Relaxed structures from a DFT study of an adlayer of SiF on Si-terminated NbSi2(10-12)

They can include metastable forms and reference structures, such as a clean host or a free molecule. Learned potentials proposed many of the starting structures, and made any amorphous part.

A slab (FNb27Si61), relaxed in rev-vdW-DF2 with the first 45 atoms held:
89
Lattice="14.3393 0 0 -4.658 10.7008 0 0 0 25" pbc="T T F"
Si 10.837 1.617 6
Si 6.56 2.243 6.037
Si -0.275 5.184 6
Si 9.787 5.81 6.037
Si 2.952 8.751 6
Si -1.325 9.377 6.037
Si 13.782 0.504 6.487
Si 2.67 4.071 6.487
Si 5.897 7.638 6.487
Nb 8.364 0.541 6.881
Si 4.105 1.081 6.863
Nb 11.592 4.108 6.881
Si 7.332 4.648 6.863
Nb 0.479 7.674 6.881
Si 10.559 8.215 6.863
Nb 0.284 2.986 7.313
Nb 3.511 6.553 7.313
Nb 6.738 10.12 7.313
Nb 1.702 0.082 7.744
Nb 4.929 3.648 7.744
Nb 8.156 7.215 7.744
Si 9.119 3.031 7.763
Si -1.993 6.598 7.763
Si 1.234 10.165 7.763
Si 12.238 1.901 8.138
Si 1.126 5.468 8.138
Si 4.353 9.035 8.138
Si 6.803 2.023 8.588
Si 2.526 2.649 8.626
Si 10.03 5.59 8.588
Si 5.753 6.216 8.626
Si -1.082 9.157 8.588
Si 8.981 9.783 8.626
Si 9.748 0.911 9.076
Si -1.364 4.478 9.076
Si 1.863 8.045 9.076
Nb 4.331 0.947 9.47
Si 0.071 1.487 9.451
Nb 7.558 4.514 9.47
Si 3.298 5.054 9.451
Nb 10.785 8.081 9.47
Si 6.525 8.621 9.451
Nb 10.589 3.393 9.901
Nb -0.523 6.96 9.901
Nb 2.704 10.526 9.901
Nb 12.006 0.489 10.308
Si 5.078 3.428 10.323
Nb 0.884 4.058 10.303
Si 8.334 7.005 10.315
Nb 4.13 7.622 10.341
Si -2.803 10.559 10.318
Si 8.238 2.294 10.702
Si 11.451 5.869 10.711
Si 0.336 9.439 10.711
Si 2.731 2.435 11.233
Si 12.836 3.062 11.175
Si 6.017 6.015 11.177
Si 1.723 6.643 11.184
Si 4.937 10.202 11.184
Si 9.186 9.565 11.256
Si 5.704 1.331 11.708
Si 8.941 4.864 11.711
Si -2.176 8.466 11.706
Nb 0.307 1.381 12.042
Nb 6.767 8.542 12.033
Nb 3.559 4.952 12.059
Si 10.467 1.906 12.213
Si -0.643 5.467 12.207
Si 2.539 9.052 12.226
Nb 3.344 0.206 12.4
Nb 6.559 3.786 12.411
Nb 9.825 7.331 12.412
Si 12.259 0.251 12.945
Nb 7.959 0.899 12.864
Si 1.189 3.783 12.939
Nb 11.186 4.453 12.866
Nb 0.078 8.019 12.863
Si 4.396 7.514 12.964
Si 4.154 2.587 13.23
Si 7.493 6.265 13.203
Si -3.697 9.76 13.218
Si 12.814 2.615 13.575
Si 8.92 3.276 13.606
Si 1.676 6.154 13.583
Si -2.19 6.854 13.591
Si 5.016 9.865 13.612
Si 1.023 10.438 13.613
Si 5.353 5.542 13.991
F 5.026 5.418 15.571

A slab (FNb27Si61), relaxed in rev-vdW-DF2 with the first 45 atoms held:
89
Lattice="14.3393 0 0 -4.658 10.7008 0 0 0 25" pbc="T T F"
Si 10.837 1.617 6
Si 6.56 2.243 6.037
Si -0.275 5.184 6
Si 9.787 5.81 6.037
Si 2.952 8.751 6
Si -1.325 9.377 6.037
Si 13.782 0.504 6.487
Si 2.67 4.071 6.487
Si 5.897 7.638 6.487
Nb 8.364 0.541 6.881
Si 4.105 1.081 6.863
Nb 11.592 4.108 6.881
Si 7.332 4.648 6.863
Nb 0.479 7.674 6.881
Si 10.559 8.215 6.863
Nb 0.284 2.986 7.313
Nb 3.511 6.553 7.313
Nb 6.738 10.12 7.313
Nb 1.702 0.082 7.744
Nb 4.929 3.648 7.744
Nb 8.156 7.215 7.744
Si 9.119 3.031 7.763
Si -1.993 6.598 7.763
Si 1.234 10.165 7.763
Si 12.238 1.901 8.138
Si 1.126 5.468 8.138
Si 4.353 9.035 8.138
Si 6.803 2.023 8.588
Si 2.526 2.649 8.626
Si 10.03 5.59 8.588
Si 5.753 6.216 8.626
Si -1.082 9.157 8.588
Si 8.981 9.783 8.626
Si 9.748 0.911 9.076
Si -1.364 4.478 9.076
Si 1.863 8.045 9.076
Nb 4.331 0.947 9.47
Si 0.071 1.487 9.451
Nb 7.558 4.514 9.47
Si 3.298 5.054 9.451
Nb 10.785 8.081 9.47
Si 6.525 8.621 9.451
Nb 10.589 3.393 9.901
Nb -0.523 6.96 9.901
Nb 2.704 10.526 9.901
Nb 12.006 0.486 10.302
Si 5.079 3.422 10.325
Nb 0.894 4.061 10.311
Si 8.311 6.999 10.324
Nb 4.118 7.634 10.309
Si -2.796 10.557 10.32
Si 8.218 2.291 10.707
Si 11.447 5.873 10.715
Si 0.332 9.44 10.711
Si 12.849 3.038 11.149
Si 5.938 5.989 11.217
Si 1.724 6.633 11.175
Si 4.945 10.2 11.18
Si 2.724 2.428 11.252
Si 9.178 9.568 11.261
Si 8.942 4.882 11.635
Si 5.709 1.333 11.713
Si -2.182 8.452 11.714
Nb 0.313 1.372 12.046
Nb 3.534 4.951 12.038
Nb 6.756 8.521 12.024
Si 10.496 1.898 12.221
Si -0.651 5.457 12.195
Si 2.568 9.035 12.213
Nb 3.362 0.2 12.405
Nb 6.586 3.791 12.413
Nb 9.807 7.316 12.441
Nb 7.963 0.878 12.869
Si 1.154 3.814 12.946
Nb 11.198 4.462 12.863
Nb 0.083 8.02 12.864
Si 12.281 0.216 12.953
Si 4.355 7.369 12.951
Si 4.188 2.642 13.208
Si 7.423 6.29 13.207
Si -3.673 9.762 13.213
Si 12.863 2.643 13.557
Si 8.881 3.241 13.56
Si 1.713 6.184 13.578
Si -2.144 6.865 13.632
Si 4.914 9.728 13.581
Si 1.039 10.429 13.609
Si 9.327 5.512 14.445
F 9.398 5.727 16.045

A slab (F3Nb27Si63), relaxed in rev-vdW-DF2 with the first 45 atoms held:
93
Lattice="14.3393 0 0 -4.658 10.7008 0 0 0 25" pbc="T T F"
Si 10.837 1.617 6
Si 6.56 2.243 6.037
Si -0.275 5.184 6
Si 9.787 5.81 6.037
Si 2.952 8.751 6
Si -1.325 9.377 6.037
Si 13.782 0.504 6.487
Si 2.67 4.071 6.487
Si 5.897 7.638 6.487
Nb 8.364 0.541 6.881
Si 4.105 1.081 6.863
Nb 11.592 4.108 6.881
Si 7.332 4.648 6.863
Nb 0.479 7.674 6.881
Si 10.559 8.215 6.863
Nb 0.284 2.986 7.313
Nb 3.511 6.553 7.313
Nb 6.738 10.12 7.313
Nb 1.702 0.082 7.744
Nb 4.929 3.648 7.744
Nb 8.156 7.215 7.744
Si 9.119 3.031 7.763
Si -1.993 6.598 7.763
Si 1.234 10.165 7.763
Si 12.238 1.901 8.138
Si 1.126 5.468 8.138
Si 4.353 9.035 8.138
Si 6.803 2.023 8.588
Si 2.526 2.649 8.626
Si 10.03 5.59 8.588
Si 5.753 6.216 8.626
Si -1.082 9.157 8.588
Si 8.981 9.783 8.626
Si 9.748 0.911 9.076
Si -1.364 4.478 9.076
Si 1.863 8.045 9.076
Nb 4.331 0.947 9.47
Si 0.071 1.487 9.451
Nb 7.558 4.514 9.47
Si 3.298 5.054 9.451
Nb 10.785 8.081 9.47
Si 6.525 8.621 9.451
Nb 10.589 3.393 9.901
Nb -0.523 6.96 9.901
Nb 2.704 10.526 9.901
Nb 12.005 0.476 10.335
Si 5.095 3.44 10.316
Nb 0.893 4.043 10.335
Si 8.322 7.007 10.316
Nb 4.12 7.61 10.335
Si -2.79 10.574 10.316
Si 8.233 2.29 10.701
Si 11.461 5.857 10.701
Si 0.348 9.424 10.701
Si 2.803 2.455 11.18
Si 12.822 3.063 11.181
Si 6.03 6.021 11.18
Si 1.71 6.63 11.182
Si 9.257 9.588 11.18
Si 4.937 10.197 11.181
Si 5.719 1.287 11.676
Si 8.946 4.854 11.676
Si -2.166 8.421 11.676
Nb 0.333 1.41 12.056
Nb 3.56 4.977 12.056
Nb 6.788 8.544 12.056
Si 10.424 1.92 12.204
Si -0.688 5.487 12.204
Si 2.539 9.054 12.204
Nb 3.315 0.205 12.425
Nb 6.543 3.772 12.425
Nb 9.77 7.339 12.425
Nb 7.944 0.889 12.859
Nb 11.171 4.455 12.859
Nb 0.058 8.023 12.859
Si 12.267 0.368 12.964
Si 1.155 3.935 12.964
Si 4.382 7.502 12.964
Si 4.31 2.619 13.245
Si 7.537 6.186 13.245
Si -3.575 9.753 13.245
Si 12.861 2.699 13.616
Si 8.912 3.28 13.601
Si 1.748 6.266 13.616
Si -2.2 6.847 13.601
Si 4.976 9.833 13.616
Si 1.027 10.414 13.601
Si 2.161 1.998 13.999
Si 5.388 5.566 13.999
Si 8.616 9.133 13.999
F 1.785 1.851 15.566
F 5.012 5.418 15.566
F 8.239 8.985 15.566

A slab (F3Nb27Si63), relaxed in rev-vdW-DF2 with the first 45 atoms held:
93
Lattice="14.3393 0 0 -4.658 10.7008 0 0 0 25" pbc="T T F"
Si 10.837 1.617 6
Si 6.56 2.243 6.037
Si -0.275 5.184 6
Si 9.787 5.81 6.037
Si 2.952 8.751 6
Si -1.325 9.377 6.037
Si 13.782 0.504 6.487
Si 2.67 4.071 6.487
Si 5.897 7.638 6.487
Nb 8.364 0.541 6.881
Si 4.105 1.081 6.863
Nb 11.592 4.108 6.881
Si 7.332 4.648 6.863
Nb 0.479 7.674 6.881
Si 10.559 8.215 6.863
Nb 0.284 2.986 7.313
Nb 3.511 6.553 7.313
Nb 6.738 10.12 7.313
Nb 1.702 0.082 7.744
Nb 4.929 3.648 7.744
Nb 8.156 7.215 7.744
Si 9.119 3.031 7.763
Si -1.993 6.598 7.763
Si 1.234 10.165 7.763
Si 12.238 1.901 8.138
Si 1.126 5.468 8.138
Si 4.353 9.035 8.138
Si 6.803 2.023 8.588
Si 2.526 2.649 8.626
Si 10.03 5.59 8.588
Si 5.753 6.216 8.626
Si -1.082 9.157 8.588
Si 8.981 9.783 8.626
Si 9.748 0.911 9.076
Si -1.364 4.478 9.076
Si 1.863 8.045 9.076
Nb 4.331 0.947 9.47
Si 0.071 1.487 9.451
Nb 7.558 4.514 9.47
Si 3.298 5.054 9.451
Nb 10.785 8.081 9.47
Si 6.525 8.621 9.451
Nb 10.589 3.393 9.901
Nb -0.523 6.96 9.901
Nb 2.704 10.526 9.901
Nb 12.022 0.488 10.349
Si 5.082 3.428 10.325
Nb 0.888 4.062 10.307
Si 8.316 7.001 10.329
Nb 4.115 7.621 10.303
Si -2.784 10.566 10.32
Si 8.223 2.294 10.713
Si 11.463 5.864 10.698
Si 0.328 9.43 10.709
Si 2.725 2.424 11.209
Si 12.834 3.046 11.164
Si 5.945 5.982 11.194
Si 1.719 6.62 11.162
Si 9.235 9.572 11.179
Si 4.961 10.188 11.168
Si 5.713 1.321 11.633
Si 8.934 4.877 11.638
Si -2.184 8.437 11.732
Nb 0.322 1.407 12.022
Nb 3.528 4.952 12.025
Nb 6.778 8.502 12.066
Si 10.457 1.882 12.198
Si -0.665 5.458 12.185
Si 2.608 9.023 12.2
Nb 3.361 0.222 12.426
Nb 6.571 3.76 12.451
Nb 9.794 7.327 12.459
Nb 7.96 0.881 12.864
Si 1.124 3.829 12.949
Nb 11.189 4.473 12.851
Nb 0.074 8.008 12.862
Si 12.322 0.362 13
Si 4.371 7.334 12.965
Si 4.155 2.735 13.231
Si -3.671 9.835 13.207
Si 7.297 6.25 13.261
Si 12.907 2.711 13.604
Si 8.928 3.231 13.584
Si 1.712 6.189 13.569
Si -2.129 6.83 13.648
Si 4.889 9.69 13.58
Si 1.006 10.35 13.558
Si 8.497 9.007 14.018
Si 6.049 1.911 14.429
Si 9.257 5.519 14.427
F 8.205 8.918 15.607
F 6.151 2.184 16.018
F 9.398 5.73 16.021

A slab (F3Nb27Si63), relaxed in rev-vdW-DF2 with the first 45 atoms held:
93
Lattice="14.3393 0 0 -4.658 10.7008 0 0 0 25" pbc="T T F"
Si 10.837 1.617 6
Si 6.56 2.243 6.037
Si -0.275 5.184 6
Si 9.787 5.81 6.037
Si 2.952 8.751 6
Si -1.325 9.377 6.037
Si 13.782 0.504 6.487
Si 2.67 4.071 6.487
Si 5.897 7.638 6.487
Nb 8.364 0.541 6.881
Si 4.105 1.081 6.863
Nb 11.592 4.108 6.881
Si 7.332 4.648 6.863
Nb 0.479 7.674 6.881
Si 10.559 8.215 6.863
Nb 0.284 2.986 7.313
Nb 3.511 6.553 7.313
Nb 6.738 10.12 7.313
Nb 1.702 0.082 7.744
Nb 4.929 3.648 7.744
Nb 8.156 7.215 7.744
Si 9.119 3.031 7.763
Si -1.993 6.598 7.763
Si 1.234 10.165 7.763
Si 12.238 1.901 8.138
Si 1.126 5.468 8.138
Si 4.353 9.035 8.138
Si 6.803 2.023 8.588
Si 2.526 2.649 8.626
Si 10.03 5.59 8.588
Si 5.753 6.216 8.626
Si -1.082 9.157 8.588
Si 8.981 9.783 8.626
Si 9.748 0.911 9.076
Si -1.364 4.478 9.076
Si 1.863 8.045 9.076
Nb 4.331 0.947 9.47
Si 0.071 1.487 9.451
Nb 7.558 4.514 9.47
Si 3.298 5.054 9.451
Nb 10.785 8.081 9.47
Si 6.525 8.621 9.451
Nb 10.589 3.393 9.901
Nb -0.523 6.96 9.901
Nb 2.704 10.526 9.901
Nb 11.996 0.487 10.302
Si 5.099 3.439 10.322
Nb 0.901 4.05 10.335
Si 8.324 6.997 10.316
Nb 4.129 7.616 10.346
Si -2.804 10.572 10.322
Si 8.233 2.295 10.701
Si 11.447 5.857 10.707
Si 0.35 9.431 10.698
Si 2.791 2.447 11.182
Si 12.835 3.059 11.174
Si 6.02 6.013 11.177
Si 1.723 6.623 11.173
Si 9.178 9.554 11.199
Si 4.935 10.192 11.174
Si -2.179 8.453 11.631
Si 5.715 1.285 11.697
Si 8.937 4.866 11.705
Nb 3.558 4.971 12.043
Nb 6.767 8.544 12.028
Nb 0.329 1.377 12.076
Si 10.46 1.902 12.2
Si -0.653 5.474 12.212
Si 2.528 9.031 12.2
Nb 3.334 0.185 12.435
Nb 6.55 3.777 12.441
Nb 9.806 7.348 12.412
Nb 0.065 8.032 12.848
Si 12.244 0.241 12.947
Nb 7.955 0.893 12.86
Nb 11.175 4.436 12.862
Si 1.186 3.917 12.976
Si 4.391 7.521 12.982
Si 4.261 2.634 13.234
Si 7.49 6.259 13.211
Si -3.786 9.81 13.259
Si 12.774 2.586 13.588
Si 8.932 3.27 13.608
Si 1.749 6.248 13.614
Si -2.232 6.801 13.556
Si 5.034 9.875 13.604
Si 1.082 10.427 13.646
Si 2.106 1.901 14.014
Si 5.344 5.546 14
Si -1.811 9.108 14.426
F 1.789 1.793 15.596
F 4.995 5.411 15.574
F -1.7 9.319 16.022

A slab (F3Nb27Si63), relaxed in rev-vdW-DF2 with the first 45 atoms held:
93
Lattice="14.3393 0 0 -4.658 10.7008 0 0 0 25" pbc="T T F"
Si 10.837 1.617 6
Si 6.56 2.243 6.037
Si -0.275 5.184 6
Si 9.787 5.81 6.037
Si 2.952 8.751 6
Si -1.325 9.377 6.037
Si 13.782 0.504 6.487
Si 2.67 4.071 6.487
Si 5.897 7.638 6.487
Nb 8.364 0.541 6.881
Si 4.105 1.081 6.863
Nb 11.592 4.108 6.881
Si 7.332 4.648 6.863
Nb 0.479 7.674 6.881
Si 10.559 8.215 6.863
Nb 0.284 2.986 7.313
Nb 3.511 6.553 7.313
Nb 6.738 10.12 7.313
Nb 1.702 0.082 7.744
Nb 4.929 3.648 7.744
Nb 8.156 7.215 7.744
Si 9.119 3.031 7.763
Si -1.993 6.598 7.763
Si 1.234 10.165 7.763
Si 12.238 1.901 8.138
Si 1.126 5.468 8.138
Si 4.353 9.035 8.138
Si 6.803 2.023 8.588
Si 2.526 2.649 8.626
Si 10.03 5.59 8.588
Si 5.753 6.216 8.626
Si -1.082 9.157 8.588
Si 8.981 9.783 8.626
Si 9.748 0.911 9.076
Si -1.364 4.478 9.076
Si 1.863 8.045 9.076
Nb 4.331 0.947 9.47
Si 0.071 1.487 9.451
Nb 7.558 4.514 9.47
Si 3.298 5.054 9.451
Nb 10.785 8.081 9.47
Si 6.525 8.621 9.451
Nb 10.589 3.393 9.901
Nb -0.523 6.96 9.901
Nb 2.704 10.526 9.901
Nb 12.02 0.482 10.342
Si 5.072 3.42 10.315
Nb 0.879 4.053 10.298
Si 8.319 7.01 10.326
Nb 4.12 7.623 10.337
Si -2.78 10.572 10.31
Si 8.239 2.278 10.7
Si 11.461 5.864 10.699
Si 0.33 9.44 10.709
Si 12.833 3.034 11.158
Si 6.01 6.006 11.156
Si 1.718 6.631 11.164
Si 9.239 9.582 11.174
Si 4.946 10.199 11.19
Si 2.735 2.44 11.253
Si 8.943 4.857 11.637
Si 5.704 1.329 11.706
Si -2.177 8.424 11.705
Nb 0.321 1.401 12.028
Nb 3.552 4.949 12.061
Nb 6.791 8.522 12.056
Si 10.436 1.927 12.229
Si -0.65 5.458 12.191
Si 2.529 9.054 12.21
Nb 3.352 0.194 12.408
Nb 6.518 3.784 12.409
Nb 9.795 7.338 12.456
Nb 7.957 0.882 12.858
Si 1.171 3.819 12.936
Nb 11.191 4.473 12.854
Nb 0.069 8.023 12.861
Si 12.285 0.375 12.987
Si 4.37 7.494 12.965
Si 4.175 2.564 13.247
Si -3.642 9.824 13.198
Si 7.418 6.208 13.318
Si 12.92 2.727 13.597
Si 8.833 3.272 13.614
Si 1.706 6.199 13.57
Si -2.135 6.845 13.636
Si 4.976 9.803 13.627
Si 1.035 10.445 13.62
Si 5.277 5.51 14.035
Si 8.539 9.071 14.011
Si 9.402 5.517 14.479
F 4.912 5.359 15.603
F 8.217 8.966 15.593
F 9.594 5.793 16.058

A slab (F6Nb27Si66), relaxed in rev-vdW-DF2 with the first 45 atoms held:
99
Lattice="14.3393 0 0 -4.658 10.7008 0 0 0 25" pbc="T T F"
Si 10.837 1.617 6
Si 6.56 2.243 6.037
Si -0.275 5.184 6
Si 9.787 5.81 6.037
Si 2.952 8.751 6
Si -1.325 9.377 6.037
Si 13.782 0.504 6.487
Si 2.67 4.071 6.487
Si 5.897 7.638 6.487
Nb 8.364 0.541 6.881
Si 4.105 1.081 6.863
Nb 11.592 4.108 6.881
Si 7.332 4.648 6.863
Nb 0.479 7.674 6.881
Si 10.559 8.215 6.863
Nb 0.284 2.986 7.313
Nb 3.511 6.553 7.313
Nb 6.738 10.12 7.313
Nb 1.702 0.082 7.744
Nb 4.929 3.648 7.744
Nb 8.156 7.215 7.744
Si 9.119 3.031 7.763
Si -1.993 6.598 7.763
Si 1.234 10.165 7.763
Si 12.238 1.901 8.138
Si 1.126 5.468 8.138
Si 4.353 9.035 8.138
Si 6.803 2.023 8.588
Si 2.526 2.649 8.626
Si 10.03 5.59 8.588
Si 5.753 6.216 8.626
Si -1.082 9.157 8.588
Si 8.981 9.783 8.626
Si 9.748 0.911 9.076
Si -1.364 4.478 9.076
Si 1.863 8.045 9.076
Nb 4.331 0.947 9.47
Si 0.071 1.487 9.451
Nb 7.558 4.514 9.47
Si 3.298 5.054 9.451
Nb 10.785 8.081 9.47
Si 6.525 8.621 9.451
Nb 10.589 3.393 9.901
Nb -0.523 6.96 9.901
Nb 2.704 10.526 9.901
Nb 12.01 0.486 10.335
Si 5.088 3.432 10.322
Nb 0.897 4.053 10.335
Si 8.315 6.999 10.322
Nb 4.124 7.62 10.335
Si -2.797 10.566 10.322
Si 8.242 2.281 10.695
Si 11.468 5.848 10.695
Si 0.356 9.415 10.695
Si 2.778 2.432 11.154
Si 12.836 3.048 11.172
Si 6.006 5.998 11.154
Si 1.724 6.614 11.172
Si 9.233 9.565 11.154
Si 4.951 10.181 11.172
Si 5.711 1.293 11.639
Si 8.938 4.86 11.639
Si -2.174 8.427 11.639
Nb 0.333 1.38 12.04
Nb 3.56 4.947 12.04
Nb 6.787 8.514 12.04
Si 10.445 1.913 12.199
Si -0.667 5.48 12.199
Si 2.56 9.047 12.199
Nb 3.317 0.192 12.452
Nb 6.544 3.759 12.452
Nb 9.771 7.326 12.452
Nb 7.965 0.915 12.87
Nb 11.192 4.482 12.87
Nb 0.08 8.049 12.87
Si 12.28 0.346 12.978
Si 1.167 3.912 12.978
Si 4.395 7.479 12.978
Si 4.127 2.656 13.316
Si 7.354 6.224 13.316
Si -3.758 9.79 13.317
Si 12.876 2.667 13.61
Si 8.903 3.266 13.622
Si 1.763 6.233 13.61
Si -2.209 6.833 13.622
Si 4.99 9.8 13.61
Si 1.018 10.4 13.622
Si 1.976 1.865 14.053
Si 5.203 5.432 14.053
Si 8.43 8.999 14.053
Si 6.09 1.926 14.496
Si 9.317 5.493 14.496
Si -1.795 9.06 14.496
F 1.629 1.75 15.627
F 4.856 5.316 15.627
F 8.083 8.884 15.627
F 6.311 2.214 16.069
F 9.538 5.781 16.069
F -1.574 9.348 16.069

A slab (F6Nb27Si66), relaxed in rev-vdW-DF2 with the first 45 atoms held:
99
Lattice="14.3393 0 0 -4.658 10.7008 0 0 0 25" pbc="T T F"
Si 10.837 1.617 6
Si 6.56 2.243 6.037
Si -0.275 5.184 6
Si 9.787 5.81 6.037
Si 2.952 8.751 6
Si -1.325 9.377 6.037
Si 13.782 0.504 6.487
Si 2.67 4.071 6.487
Si 5.897 7.638 6.487
Nb 8.364 0.541 6.881
Si 4.105 1.081 6.863
Nb 11.592 4.108 6.881
Si 7.332 4.648 6.863
Nb 0.479 7.674 6.881
Si 10.559 8.215 6.863
Nb 0.284 2.986 7.313
Nb 3.511 6.553 7.313
Nb 6.738 10.12 7.313
Nb 1.702 0.082 7.744
Nb 4.929 3.648 7.744
Nb 8.156 7.215 7.744
Si 9.119 3.031 7.763
Si -1.993 6.598 7.763
Si 1.234 10.165 7.763
Si 12.238 1.901 8.138
Si 1.126 5.468 8.138
Si 4.353 9.035 8.138
Si 6.803 2.023 8.588
Si 2.526 2.649 8.626
Si 10.03 5.59 8.588
Si 5.753 6.216 8.626
Si -1.082 9.157 8.588
Si 8.981 9.783 8.626
Si 9.748 0.911 9.076
Si -1.364 4.478 9.076
Si 1.863 8.045 9.076
Nb 4.331 0.947 9.47
Si 0.071 1.487 9.451
Nb 7.558 4.514 9.47
Si 3.298 5.054 9.451
Nb 10.785 8.081 9.47
Si 6.525 8.621 9.451
Nb 10.589 3.393 9.901
Nb -0.523 6.96 9.901
Nb 2.704 10.526 9.901
Si 5.108 3.445 10.316
Nb 0.898 4.06 10.335
Si 8.319 6.996 10.329
Nb 4.121 7.616 10.331
Si -2.809 10.567 10.319
Nb 11.995 0.475 10.354
Si 8.247 2.274 10.692
Si 11.447 5.859 10.697
Si 0.344 9.411 10.695
Si 2.807 2.451 11.145
Si 12.836 2.972 11.192
Si 6.014 6.002 11.161
Si 1.726 6.621 11.155
Si 9.18 9.578 11.243
Si 4.921 10.163 11.167
Si 5.714 1.298 11.64
Si 8.937 4.856 11.645
Si -2.177 8.435 11.626
Nb 6.727 8.48 11.98
Nb 0.443 1.437 12.066
Nb 3.555 4.949 12.06
Si -0.68 5.514 12.143
Si 10.451 1.946 12.21
Si 2.514 9.039 12.163
Nb 3.298 0.19 12.453
Nb 6.559 3.776 12.463
Nb 9.793 7.306 12.453
Nb 7.95 0.895 12.858
Nb 11.205 4.484 12.851
Nb 0.064 8.041 12.875
Si 1.101 3.95 13.006
Si 4.366 7.467 12.973
Si 11.76 0.115 13.093
Si 4.264 2.673 13.304
Si 7.402 6.305 13.322
Si -3.831 9.793 13.325
Si -1.14 3.054 13.633
Si 1.804 6.295 13.594
Si -2.203 6.837 13.602
Si 4.921 9.74 13.632
Si 1.002 10.425 13.626
Si 8.909 3.202 13.669
Si 2.181 1.956 14.04
Si 5.263 5.46 14.046
Si 13.585 0.664 14.334
Si 6.19 1.935 14.519
Si 9.314 5.409 14.48
Si -1.823 9.133 14.46
F 1.873 1.885 15.628
F 4.898 5.344 15.618
F 13.627 0.653 15.945
F 9.583 5.735 16.04
F 6.393 2.226 16.092
F -1.695 9.355 16.05

A slab (F9Nb27Si69), relaxed in rev-vdW-DF2 with the first 45 atoms held:
105
Lattice="14.3393 0 0 -4.658 10.7008 0 0 0 25" pbc="T T F"
Si 10.837 1.617 6
Si 6.56 2.243 6.037
Si -0.275 5.184 6
Si 9.787 5.81 6.037
Si 2.952 8.751 6
Si -1.325 9.377 6.037
Si 13.782 0.504 6.487
Si 2.67 4.071 6.487
Si 5.897 7.638 6.487
Nb 8.364 0.541 6.881
Si 4.105 1.081 6.863
Nb 11.592 4.108 6.881
Si 7.332 4.648 6.863
Nb 0.479 7.674 6.881
Si 10.559 8.215 6.863
Nb 0.284 2.986 7.313
Nb 3.511 6.553 7.313
Nb 6.738 10.12 7.313
Nb 1.702 0.082 7.744
Nb 4.929 3.648 7.744
Nb 8.156 7.215 7.744
Si 9.119 3.031 7.763
Si -1.993 6.598 7.763
Si 1.234 10.165 7.763
Si 12.238 1.901 8.138
Si 1.126 5.468 8.138
Si 4.353 9.035 8.138
Si 6.803 2.023 8.588
Si 2.526 2.649 8.626
Si 10.03 5.59 8.588
Si 5.753 6.216 8.626
Si -1.082 9.157 8.588
Si 8.981 9.783 8.626
Si 9.748 0.911 9.076
Si -1.364 4.478 9.076
Si 1.863 8.045 9.076
Nb 4.331 0.947 9.47
Si 0.071 1.487 9.451
Nb 7.558 4.514 9.47
Si 3.298 5.054 9.451
Nb 10.785 8.081 9.47
Si 6.525 8.621 9.451
Nb 10.589 3.393 9.901
Nb -0.523 6.96 9.901
Nb 2.704 10.526 9.901
Si 5.087 3.433 10.322
Si 8.313 7.005 10.335
Si -2.804 10.556 10.31
Nb 12.003 0.484 10.38
Nb 0.897 4.057 10.363
Nb 4.132 7.621 10.365
Si 8.206 2.276 10.704
Si 11.472 5.832 10.722
Si 0.278 9.416 10.706
Si 12.816 2.979 11.101
Si 2.812 2.436 11.161
Si 6.038 5.999 11.17
Si 1.717 6.605 11.172
Si 9.247 9.552 11.158
Si 4.955 10.214 11.233
Si 5.692 1.273 11.667
Si 8.946 4.856 11.65
Si -2.169 8.411 11.656
Si 2.43 8.97 11.835
Nb 0.384 1.382 12.017
Si 10.367 1.92 12.074
Nb 3.573 4.969 12.054
Nb 6.779 8.524 12.095
Si -0.661 5.548 12.17
Nb 3.267 0.165 12.443
Nb 6.519 3.733 12.444
Nb 9.759 7.301 12.463
Nb 7.916 0.845 12.917
Nb 11.201 4.459 12.918
Nb 0.129 8.04 12.928
Si 4.348 7.458 13.02
Si 12.425 0.427 13.056
Si 1.311 3.815 13.063
Si -3.775 9.791 13.33
Si 4.119 2.696 13.382
Si -0.968 3.255 13.417
Si 7.396 6.201 13.383
Si 1.719 6.157 13.625
Si 8.789 3.308 13.714
Si -2.245 6.882 13.661
Si 5.091 9.842 13.717
Si 0.815 10.604 13.823
Si 2.056 1.763 14.125
Si 5.252 5.403 14.075
Si 8.46 8.971 14.092
Si 2.65 8.986 14.187
Si -1.786 9.122 14.524
Si 6.137 2.092 14.57
Si 9.37 5.48 14.6
Si 11.599 2.072 14.658
Si 9.446 1.206 15.028
F 4.872 5.313 15.643
F 1.633 1.614 15.675
F 8.123 8.869 15.667
F 2.771 8.773 15.792
F 12.387 2.032 16.084
F 6.39 2.433 16.125
F -1.546 9.379 16.098
F 9.613 5.785 16.165
F 9.025 0.962 16.561
